Relaxed point defects in BiNbO4 (P-1)

Each is one defect in a periodic cell, named by the atoms that it adds and removes. Nearby atoms may have rearranged, and its site needn't be the most stable one. Unless it was free, the lattice is the bulk crystal's, which may come from another functional.

One interstitial Sb atom (Bi12Nb12O48Sb, charge -3), loosely relaxed in r2SCAN:
73
Lattice="5.5366 -7.9268 0.0914 5.5097 -1.9863 -7.7195 11.0708 7.1004 0.1113" pbc="T T T"
O 9.63 -7.249 -7.288
O 10.053 0.377 -7.326
O 15.544 0.072 -7.154
Bi 12.055 -8.271 -6.769
O 13.948 -2.982 -6.658
Bi 17.729 -1.099 -6.657
O 19.514 -3.683 -6.574
Sb 8.565 -2.172 -6.608
Bi 12.312 -1.111 -6.57
O 5.641 -2.499 -6.537
O 14.119 -5.649 -6.316
O 16.81 -3.081 -6.283
Nb 12.416 3.135 -6.289
Nb 12.559 -4.613 -6.21
Nb 6.937 -4.393 -6.235
O 9.079 -4.771 -6.071
O 13.363 1.39 -5.991
O 11.463 -2.968 -5.821
O 18.392 0.807 -5.558
O 11.264 -5.761 -5.427
O 16.106 2.259 -5.412
Nb 9.345 -6.653 -5.297
O 10.865 2.554 -5.253
Nb 15.025 0.739 -5.179
O 7.923 0.096 -5.105
Nb 9.629 1.037 -5.138
O 19.272 -1.368 -5.013
O 10.716 -8.199 -4.934
O 13.698 -1.011 -4.899
O 10.947 -0.321 -4.893
O 16.302 -0.79 -4.827
Bi 15.201 4.861 -4.784
Bi 15.143 -2.756 -4.723
Bi 9.813 -3.322 -4.346
O 7.331 -3.899 -4.154
O 13.003 3.666 -4.229
O 13.157 -4.105 -4.09
O 9.194 -6.308 -3.47
O 14.676 1.005 -3.335
O 9.271 1.375 -3.308
Bi 6.98 -7.637 -2.958
Bi 6.925 0.022 -3.004
O 5.804 -1.983 -2.897
Bi 12.461 -0.354 -2.851
O 11.316 -2.306 -2.685
O 16.798 -2.549 -2.595
O 2.743 -1.385 -2.466
Nb 7.058 -3.435 -2.358
O 8.333 -1.657 -2.447
Nb 12.577 3.915 -2.429
Nb 12.702 -3.753 -2.287
O 11.444 -5.178 -2.156
O 13.865 -1.985 -2.247
O 11.433 2.476 -2.058
O 5.823 -4.811 -1.96
O 8.836 -4.082 -1.699
O 14.282 3.207 -1.718
O 5.152 0.267 -1.451
O 8.806 3.523 -1.515
Nb 9.713 -5.902 -1.302
Nb 15.079 1.441 -1.313
Nb 9.633 1.704 -1.295
O 7.973 -6.675 -1.191
O 16.266 -0.215 -1.233
O 10.709 0 -1.237
O 8.001 0.821 -1.051
Bi 4.313 -1.752 -0.974
O 13.512 0.422 -0.981
Bi 9.751 -1.913 -0.735
Bi 9.949 5.744 -0.748
O 12.03 -3.22 -0.259
O 6.653 -2.696 -0.345
O 12.262 4.422 -0.237

One interstitial Sb atom (Bi12Nb12O48Sb, charge -1), loosely relaxed in r2SCAN:
73
Lattice="5.5366 -7.9268 0.0914 5.5097 -1.9863 -7.7195 11.0708 7.1004 0.1113" pbc="T T T"
O 10.118 0.387 -7.334
O 9.797 -7.244 -7.238
Sb 8.695 -2.41 -7.228
O 15.552 0.113 -7.155
O 14.151 -3.325 -6.582
Bi 17.75 -1.039 -6.609
Bi 12.267 -0.843 -6.612
O 14.045 4.211 -6.609
Bi 12.031 -8.235 -6.487
O 5.719 -2.383 -6.365
Nb 6.891 -4.26 -6.303
Nb 12.468 3.181 -6.292
O 8.944 -4.508 -6.219
Nb 12.532 -4.464 -6.223
O 16.905 -3.065 -6.193
O 13.615 -6.139 -6.096
O 11.526 -2.811 -5.929
O 13.328 1.368 -5.935
O 18.409 0.93 -5.624
O 11.077 -5.521 -5.421
O 16.091 2.312 -5.403
O 10.749 2.466 -5.415
Nb 9.327 -6.421 -5.294
Nb 15.045 0.765 -5.142
Nb 9.521 1.066 -5.133
O 19.284 -1.265 -5.007
O 13.758 -1.017 -5.012
O 8.081 -0.537 -4.983
O 10.704 -8.024 -4.79
Bi 4.09 -2.154 -4.826
O 16.365 -0.725 -4.793
O 10.82 -0.435 -4.808
Bi 15.165 -2.724 -4.666
Bi 9.702 -2.374 -4.509
O 7.407 -3.719 -4.267
O 12.964 3.56 -4.22
O 13.175 -4.087 -4.127
O 9.057 -6.256 -3.431
O 14.691 0.975 -3.29
O 9.115 1.371 -3.329
Bi 6.952 0.01 -2.956
Bi 7.099 -7.737 -2.943
O 5.884 -1.978 -2.94
Bi 12.53 -0.322 -2.795
O 11.348 -2.312 -2.701
O 16.815 -2.588 -2.596
O 2.822 -1.557 -2.581
Nb 7.173 -3.493 -2.442
O 8.41 -1.673 -2.418
Nb 12.541 3.823 -2.425
Nb 12.726 -3.76 -2.333
O 13.921 -1.992 -2.336
O 11.493 -5.192 -2.152
O 11.395 2.356 -2.136
O 5.844 -4.783 -2.046
O 8.863 -4.156 -1.708
O 14.165 3.06 -1.611
O 8.841 3.514 -1.555
O 5.162 0.264 -1.504
Nb 9.808 -5.937 -1.33
Nb 15.167 1.336 -1.253
Nb 9.643 1.682 -1.251
Bi 4.462 -2.184 -1.172
O 16.345 -0.235 -1.214
O 10.724 -0.029 -1.237
O 8.082 -6.89 -0.919
O 13.596 0.323 -0.905
O 8.031 0.756 -0.93
Bi 9.858 -1.989 -0.755
Bi 9.941 5.705 -0.819
O 6.76 -2.719 -0.359
O 12.136 -3.182 -0.279
O 12.054 4.402 -0.266

One interstitial Sb atom (Bi12Nb12O48Sb, charge +1), loosely relaxed in r2SCAN:
73
Lattice="5.5366 -7.9268 0.0914 5.5097 -1.9863 -7.7195 11.0708 7.1004 0.1113" pbc="T T T"
O 9.86 -7.28 -7.257
O 9.965 0.768 -7.306
O 15.521 0.133 -7.194
O 8.507 -3.546 -6.796
Bi 12.401 -0.638 -6.764
Bi 12.119 -8.308 -6.7
O 14.149 -3.503 -6.581
Bi 17.772 -1.029 -6.619
O 14.089 4.227 -6.592
O 5.916 -2.463 -6.363
Nb 12.493 -4.433 -6.299
Nb 6.835 -4.274 -6.347
O 11.609 -2.688 -6.274
O 16.903 -3.002 -6.219
Nb 12.489 3.241 -6.246
Sb 9.566 -1.845 -5.983
O 13.331 -6.156 -5.879
O 7.665 -6.051 -5.871
O 13.32 1.435 -5.877
O 10.634 -5.204 -5.54
O 16.121 2.283 -5.329
O 10.682 2.672 -5.33
Nb 9.426 -6.725 -5.194
O 13.801 -1.027 -5.167
O 8.092 -0.585 -5.17
Nb 9.523 1.211 -5.177
Nb 15.039 0.752 -5.101
O 19.292 -1.358 -5.02
O 10.823 -0.255 -5.011
O 5.274 -0.183 -4.959
O 16.389 -0.684 -4.792
Bi 15.161 -2.738 -4.679
Bi 15.169 4.869 -4.711
O 7.507 -3.849 -4.22
O 13.039 3.642 -4.189
O 12.969 -4.047 -4.143
Bi 9.848 -3.687 -3.879
O 9.17 -6.346 -3.374
O 14.609 0.956 -3.288
O 9.104 1.282 -3.332
Bi 7.108 -0.091 -2.935
Bi 6.957 -7.671 -2.837
O 5.744 -2.09 -2.838
Bi 12.471 -0.341 -2.812
O 16.8 -2.609 -2.604
O 11.303 -2.355 -2.631
O 2.762 -1.456 -2.484
Nb 7.022 -3.555 -2.389
O 13.884 -2.012 -2.382
O 8.352 -1.799 -2.374
Nb 12.579 3.843 -2.376
Nb 12.722 -3.82 -2.283
O 11.47 2.322 -2.166
O 5.827 -4.983 -2.14
O 11.447 -5.185 -1.988
O 8.757 -4.233 -1.698
O 14.294 3.201 -1.588
O 8.879 3.468 -1.639
O 5.219 0.274 -1.41
Nb 9.716 1.661 -1.281
O 16.275 -0.275 -1.199
O 10.765 -0.057 -1.235
Nb 15.12 1.39 -1.248
Nb 9.681 -6.013 -1.141
Bi 4.362 -1.774 -1.053
O 8.005 -6.915 -0.95
O 8.1 0.674 -0.956
O 13.535 0.369 -0.939
Bi 15.407 -2.262 -0.788
Bi 9.894 -2.03 -0.779
O 6.605 -2.912 -0.368
O 11.964 4.341 -0.288
O 12.224 -3.154 -0.232

One interstitial Sb atom (Bi12Nb12O48Sb, charge +3), loosely relaxed in r2SCAN:
73
Lattice="5.5366 -7.9268 0.0914 5.5097 -1.9863 -7.7195 11.0708 7.1004 0.1113" pbc="T T T"
O 10.061 -7.167 -7.265
O 15.473 0.127 -7.198
O 9.925 0.297 -7.235
Bi 12.239 -8.478 -6.684
Bi 17.64 -1.115 -6.718
O 8.558 -3.23 -6.632
Bi 12.287 -0.7 -6.646
O 14.045 4.161 -6.606
Nb 12.471 -4.305 -6.458
O 14.1 -3.418 -6.539
O 11.361 -2.724 -6.372
O 5.82 -2.523 -6.4
Nb 6.963 -4.196 -6.303
O 16.863 -3.074 -6.142
O 7.728 -6.021 -6.043
Nb 12.503 3.222 -6.047
O 13.325 1.405 -5.871
O 13.256 -6.129 -5.763
O 10.655 2.433 -5.474
O 10.753 -5.196 -5.36
O 16.221 2.208 -5.378
Nb 9.326 -6.809 -5.279
O 8.223 -0.795 -5.152
Nb 9.526 0.978 -5.199
O 19.302 -1.359 -5.138
Nb 15.06 0.755 -5.1
O 13.743 -1.039 -5.038
O 5.304 -0.237 -4.99
O 10.883 -0.432 -4.85
Bi 4.134 -2.217 -4.758
O 16.349 -0.745 -4.788
Bi 9.613 -2.478 -4.716
Bi 15.13 -2.716 -4.574
O 7.531 -3.847 -4.289
O 12.988 3.583 -4.167
O 12.867 -4.037 -4.055
Sb 12.003 -5.805 -3.913
O 9.196 -6.426 -3.443
O 9.098 1.207 -3.367
O 14.668 0.987 -3.273
O 5.691 -2.278 -2.805
Bi 7.105 -0.427 -2.773
Bi 12.511 -0.209 -2.805
Bi 17.977 -0.63 -2.729
O 16.802 -2.629 -2.586
O 11.31 -2.175 -2.62
O 2.819 -1.495 -2.618
Nb 7.097 -3.71 -2.454
O 8.534 -2.029 -2.498
O 13.907 -1.95 -2.282
Nb 12.578 3.834 -2.276
O 5.932 -5.147 -2.196
O 11.303 -5.002 -2.112
O 11.436 2.353 -2.099
Nb 12.646 -3.5 -1.994
O 14.325 3.184 -1.59
O 8.756 3.425 -1.643
O 8.666 -4.396 -1.537
O 5.267 0.251 -1.454
Nb 9.614 1.675 -1.278
Nb 9.622 -6.072 -1.223
Nb 15.189 1.417 -1.214
O 16.311 -0.316 -1.124
O 10.822 0.002 -1.128
O 2.546 0.773 -1.051
Bi 4.274 -1.698 -1.013
O 13.614 0.429 -0.855
O 8.114 0.541 -0.942
Bi 9.952 -1.983 -0.784
Bi 9.968 5.668 -0.729
O 6.67 -2.829 -0.48
O 12.168 4.49 -0.321
O 12.09 -3.184 -0.188

One interstitial Sb atom (Bi12Nb12O48Sb, charge +5), loosely relaxed in r2SCAN:
73
Lattice="5.5366 -7.9268 0.0914 5.5097 -1.9863 -7.7195 11.0708 7.1004 0.1113" pbc="T T T"
O 9.948 0.517 -7.317
O 9.895 -7.362 -7.205
O 15.781 -0.107 -7.206
Sb 15.055 -1.946 -7.144
O 14.103 -3.625 -6.957
Bi 12.007 -0.741 -6.879
Bi 12.19 -8.508 -6.687
O 8.482 -3.17 -6.661
Bi 18.05 -1.006 -6.574
O 19.452 -3.569 -6.414
O 5.721 -2.558 -6.417
Nb 12.412 -4.511 -6.301
Nb 6.934 -4.218 -6.318
O 11.41 -2.784 -6.337
O 16.639 -2.805 -6.264
Nb 12.468 3.101 -6.247
O 13.312 -6.255 -5.895
O 7.855 -5.965 -5.895
O 13.378 1.44 -5.923
O 14.034 -1.255 -5.568
O 10.712 -5.181 -5.452
O 10.663 2.536 -5.466
Nb 9.523 1.033 -5.418
O 16.207 2.127 -5.384
Nb 9.571 -6.654 -5.159
O 8.149 -0.76 -5.094
Nb 15.092 0.694 -5.095
O 10.76 -0.457 -4.951
O 5.382 -0.188 -4.898
O 19.359 -1.289 -4.834
Bi 9.567 -2.45 -4.728
O 16.401 -0.719 -4.563
Bi 15.107 4.886 -4.626
O 7.373 -3.764 -4.284
O 13.101 -4.083 -4.234
Bi 15.357 -2.746 -4.129
O 12.872 3.701 -4.143
O 9.137 1.238 -3.401
O 9.212 -6.434 -3.301
O 14.497 0.878 -3.312
Bi 7.031 -0.208 -3.062
Bi 6.965 -7.703 -2.838
O 11.299 -2.412 -2.797
O 5.724 -2.042 -2.733
Bi 12.489 -0.305 -2.692
Nb 12.638 -3.806 -2.454
Nb 6.959 -3.59 -2.471
O 16.803 -2.587 -2.455
O 8.371 -1.894 -2.506
O 13.952 -1.996 -2.446
O 2.805 -1.507 -2.423
O 5.804 -5.073 -2.261
Nb 12.725 3.89 -2.278
O 11.564 2.256 -2.111
O 11.423 -5.146 -2.003
O 8.633 -4.343 -1.694
Nb 9.744 1.833 -1.725
O 8.897 3.514 -1.704
O 14.363 3.153 -1.556
Nb 9.616 -6.098 -1.369
O 10.546 -0.208 -1.151
O 5.313 0.302 -1.174
Nb 15.196 1.361 -1.218
Bi 9.894 -2.592 -1.059
O 16.301 -0.302 -1.127
O 2.553 0.867 -0.975
O 13.555 0.348 -0.89
Bi 4.387 -1.704 -0.829
O 8.233 0.77 -0.752
Bi 9.877 5.724 -0.646
O 12.258 -3.108 -0.264
O 6.478 -3.038 -0.334
O 12.069 4.372 -0.269

One interstitial Sb atom (Bi12Nb12O48Sb, charge -2, atomic moments summing to 0.8 μB), loosely relaxed in r2SCAN:
73
Lattice="5.5366 -7.9268 0.0914 5.5097 -1.9863 -7.7195 11.0708 7.1004 0.1113" pbc="T T T"
O 9.857 -7.697 -7.23
O 15.541 0.116 -7.216
O 9.749 0.148 -7.115
Bi 12.181 -0.681 -6.751
Bi 6.781 -0.529 -6.774
O 8.539 -3.202 -6.646
Bi 17.755 -1.066 -6.581
O 10.454 -5.369 -6.544
O 14.1 -3.455 -6.548
O 14.16 4.214 -6.518
O 5.877 -2.483 -6.363
Nb 12.445 -4.418 -6.272
Nb 6.954 -4.197 -6.302
O 11.359 -2.782 -6.24
Nb 12.533 3.286 -6.2
O 16.938 -3.019 -6.082
O 13.332 1.421 -6.02
O 13.307 -6.197 -5.864
O 7.741 -6 -5.933
O 10.696 2.414 -5.557
Nb 9.541 -6.688 -5.435
O 16.188 2.248 -5.409
Nb 15.043 0.756 -5.158
Nb 9.487 1.017 -5.216
O 13.769 -0.992 -5.117
O 8.13 -0.75 -5.065
O 19.294 -1.336 -5.007
O 5.321 -0.234 -4.963
Bi 4.168 -2.182 -4.769
O 16.414 -0.618 -4.815
O 10.846 -0.417 -4.803
Bi 14.984 -2.738 -4.577
Bi 9.605 -2.457 -4.63
O 7.493 -3.797 -4.236
O 13.039 3.528 -4.158
O 13.103 -3.939 -4.124
Sb 11.123 -5.28 -3.712
O 9.049 -6.537 -3.394
O 9.111 1.224 -3.35
O 14.643 1.008 -3.325
Bi 7.165 -7.742 -2.921
Bi 7.005 -0.094 -2.936
O 5.747 -2.163 -2.778
Bi 12.446 -0.373 -2.826
O 11.265 5.153 -2.672
O 11.295 -2.321 -2.633
O 8.486 -1.833 -2.513
O 2.839 -1.568 -2.485
Nb 7.112 -3.577 -2.379
O 13.933 -2.046 -2.399
Nb 12.639 3.781 -2.325
Nb 12.61 -3.791 -2.06
O 11.493 2.289 -2.075
O 5.916 -4.988 -2.035
O 8.868 3.438 -1.66
O 8.82 -4.296 -1.616
O 14.346 3.114 -1.466
O 16.284 -0.372 -1.311
O 5.251 0.217 -1.331
Nb 15.153 1.254 -1.278
Nb 9.658 1.636 -1.291
Nb 9.702 -6.051 -1.228
O 10.73 -0.08 -1.228
O 8.05 -7.047 -0.965
O 13.526 0.32 -0.963
O 6.13 2.821 -1.024
O 8.064 0.653 -0.933
Bi 9.929 5.606 -0.905
Bi 9.847 -2.043 -0.816
Bi 4.415 -1.861 -0.846
O 6.842 -2.717 -0.461
O 12.297 -2.786 -0.271
O 12.146 4.428 -0.27

One interstitial Sb atom (Bi12Nb12O48Sb, atomic moments summing to 0.7 μB), loosely relaxed in r2SCAN:
73
Lattice="5.5366 -7.9268 0.0914 5.5097 -1.9863 -7.7195 11.0708 7.1004 0.1113" pbc="T T T"
O 10.087 0.324 -7.333
O 9.803 -7.216 -7.237
Sb 8.694 -2.36 -7.165
O 15.517 0.094 -7.162
O 14.136 -3.337 -6.569
Bi 17.738 -1.042 -6.611
Bi 12.279 -0.847 -6.618
Bi 11.979 -8.235 -6.527
O 19.567 -3.695 -6.515
O 5.689 -2.387 -6.363
O 8.906 -4.514 -6.332
Nb 6.874 -4.247 -6.271
Nb 12.471 3.175 -6.292
Nb 12.501 -4.461 -6.21
O 16.88 -3.073 -6.218
O 13.543 -6.169 -6.049
O 11.497 -2.796 -5.986
O 13.33 1.382 -5.921
O 18.393 0.941 -5.59
O 10.731 2.443 -5.476
O 11.022 -5.453 -5.393
O 16.09 2.3 -5.393
Nb 9.307 -6.41 -5.298
Nb 9.519 1.038 -5.178
O 8.154 -0.646 -5.107
Nb 15.042 0.754 -5.137
O 19.279 -1.256 -5.006
O 13.752 -1.025 -5
O 10.709 -8.01 -4.801
O 16.355 -0.737 -4.795
O 10.842 -0.454 -4.802
Bi 15.162 -2.735 -4.662
Bi 15.134 4.957 -4.714
O 7.447 -3.722 -4.256
Bi 9.776 -2.361 -4.345
O 12.931 3.586 -4.218
O 13.138 -4.063 -4.132
O 9.06 -6.245 -3.429
O 9.14 1.329 -3.364
O 14.683 0.969 -3.284
Bi 6.968 -0.001 -2.967
Bi 7.078 -7.724 -2.945
O 5.895 -2.007 -2.913
Bi 12.548 -0.307 -2.798
O 11.329 -2.314 -2.698
O 16.819 -2.57 -2.585
O 2.823 -1.524 -2.56
O 8.462 -1.695 -2.453
Nb 7.189 -3.521 -2.425
Nb 12.552 3.849 -2.41
Nb 12.742 -3.767 -2.317
O 13.901 -1.989 -2.306
O 11.505 -5.206 -2.142
O 11.414 2.38 -2.097
O 5.866 -4.805 -2.042
O 8.879 -4.173 -1.686
O 14.228 3.113 -1.64
O 8.846 3.492 -1.583
O 5.198 0.25 -1.542
Nb 9.817 -5.953 -1.356
Nb 15.159 1.359 -1.254
Nb 9.65 1.663 -1.265
Bi 4.496 -2.125 -1.184
O 16.335 -0.221 -1.187
O 10.741 -0.032 -1.226
O 8.029 0.724 -0.983
O 8.106 -6.95 -0.934
O 13.588 0.366 -0.901
Bi 9.95 5.721 -0.8
Bi 9.878 -1.978 -0.699
O 6.747 -2.73 -0.365
O 12.132 -3.177 -0.288
O 12.099 4.471 -0.256

One interstitial Sb atom (Bi12Nb12O48Sb, charge +2, atomic moments summing to 0.7 μB), loosely relaxed in r2SCAN:
73
Lattice="5.5366 -7.9268 0.0914 5.5097 -1.9863 -7.7195 11.0708 7.1004 0.1113" pbc="T T T"
O 9.938 -7.297 -7.28
O 15.528 0.145 -7.19
O 9.892 0.453 -7.237
O 8.458 -3.283 -6.848
Bi 12.379 -0.64 -6.756
Bi 12.139 -8.361 -6.728
Bi 17.757 -1.043 -6.662
O 14.102 -3.437 -6.575
O 14.076 4.234 -6.61
Nb 6.875 -4.246 -6.35
O 11.504 -2.672 -6.364
O 5.855 -2.469 -6.379
Nb 12.48 -4.413 -6.316
Nb 12.491 3.234 -6.26
O 16.89 -3.004 -6.234
O 7.738 -6.001 -5.963
O 13.35 -6.131 -5.906
O 13.342 1.447 -5.876
O 10.639 -5.221 -5.566
Sb 9.579 -1.913 -5.615
O 10.658 2.627 -5.425
Nb 9.453 -6.78 -5.289
O 16.177 2.274 -5.344
O 13.796 -1.013 -5.151
Nb 9.49 1.203 -5.163
O 8.083 -0.584 -5.125
Nb 15.051 0.767 -5.117
O 19.283 -1.351 -5.048
O 5.286 -0.215 -4.981
O 10.83 -0.274 -4.92
O 16.39 -0.692 -4.796
Bi 15.165 -2.711 -4.686
Bi 15.168 4.862 -4.711
O 7.576 -3.842 -4.227
O 13.016 3.628 -4.203
O 12.892 -4.02 -4.138
Bi 9.938 -3.985 -3.71
O 9.21 -6.321 -3.435
O 14.625 0.971 -3.297
O 9.071 1.316 -3.332
Bi 7.067 -0.05 -2.891
O 5.726 -2.089 -2.843
Bi 18.019 -0.604 -2.775
Bi 12.464 -0.338 -2.818
O 16.81 -2.598 -2.616
O 11.286 -2.364 -2.599
O 2.777 -1.469 -2.497
Nb 7.019 -3.503 -2.421
O 13.882 -2.003 -2.357
Nb 12.587 3.846 -2.393
Nb 12.758 -3.78 -2.261
O 8.305 -1.744 -2.32
O 5.847 -4.946 -2.162
O 11.462 2.34 -2.161
O 11.441 -5.175 -2
O 8.795 -4.217 -1.688
O 14.289 3.189 -1.586
O 8.911 3.5 -1.641
O 5.193 0.246 -1.333
Nb 15.139 1.39 -1.291
Nb 9.716 1.689 -1.275
Nb 9.659 -6.054 -1.18
O 16.301 -0.266 -1.233
O 10.758 -0.031 -1.239
O 8.014 -6.95 -0.979
Bi 4.325 -1.802 -1.005
O 8.079 0.731 -0.951
O 13.555 0.387 -0.932
Bi 15.44 -2.24 -0.768
Bi 9.875 -1.99 -0.776
O 6.617 -2.913 -0.372
O 12.01 4.382 -0.285
O 12.214 -3.192 -0.231

One interstitial Sb atom (Bi12Nb12O48Sb, charge +4, atomic moments summing to 0.8 μB), loosely relaxed in r2SCAN:
73
Lattice="5.5366 -7.9268 0.0914 5.5097 -1.9863 -7.7195 11.0708 7.1004 0.1113" pbc="T T T"
O 10.062 -7.168 -7.26
O 15.451 0.097 -7.2
O 9.886 0.326 -7.247
Bi 6.702 -0.559 -6.768
Bi 17.632 -1.117 -6.742
O 8.549 -3.215 -6.626
Bi 12.306 -0.698 -6.646
O 14.041 4.142 -6.604
Nb 12.46 -4.28 -6.457
O 14.098 -3.424 -6.548
O 11.347 -2.725 -6.361
O 5.796 -2.522 -6.414
Nb 6.954 -4.193 -6.296
O 16.858 -3.084 -6.184
O 7.733 -6.008 -6.03
Nb 12.502 3.204 -6.047
O 13.315 1.39 -5.869
O 13.199 -6.149 -5.7
O 10.64 2.44 -5.471
O 16.217 2.197 -5.388
Nb 9.321 -6.815 -5.28
O 10.766 -5.203 -5.321
Nb 9.547 0.963 -5.191
O 19.313 -1.37 -5.15
O 8.209 -0.789 -5.119
Nb 15.061 0.742 -5.096
O 13.742 -1.053 -5.037
O 5.333 -0.207 -4.982
Bi 4.113 -2.218 -4.756
O 16.352 -0.756 -4.792
O 10.879 -0.426 -4.845
Bi 9.585 -2.48 -4.71
Bi 15.155 -2.726 -4.58
O 7.511 -3.812 -4.284
O 12.983 3.594 -4.176
O 12.888 -4.064 -4.056
Sb 12.049 -5.817 -3.949
O 9.22 -6.444 -3.441
O 9.063 1.25 -3.372
O 14.661 0.977 -3.273
O 5.732 -2.2 -2.782
Bi 7.066 -0.387 -2.754
Bi 12.523 -0.22 -2.803
Bi 17.975 -0.635 -2.746
O 16.806 -2.625 -2.589
O 11.298 -2.217 -2.619
O 2.822 -1.496 -2.62
O 8.481 -1.939 -2.465
Nb 7.112 -3.7 -2.437
O 13.902 -1.961 -2.274
Nb 12.574 3.831 -2.276
O 5.921 -5.101 -2.196
O 11.395 -5.127 -2.146
O 11.434 2.35 -2.105
Nb 12.669 -3.494 -1.988
O 8.751 -4.348 -1.632
O 14.325 3.181 -1.6
O 8.78 3.442 -1.626
O 5.269 0.227 -1.42
Nb 9.615 1.68 -1.29
Nb 9.629 -6.076 -1.242
Nb 15.188 1.415 -1.209
O 16.323 -0.301 -1.138
O 10.818 0.003 -1.139
O 2.55 0.804 -1.077
Bi 4.256 -1.72 -1.004
O 8.081 0.557 -0.963
O 13.613 0.422 -0.854
Bi 9.96 -1.976 -0.766
Bi 9.994 5.675 -0.713
O 6.671 -2.872 -0.456
O 12.175 4.496 -0.323
O 12.063 -3.234 -0.194
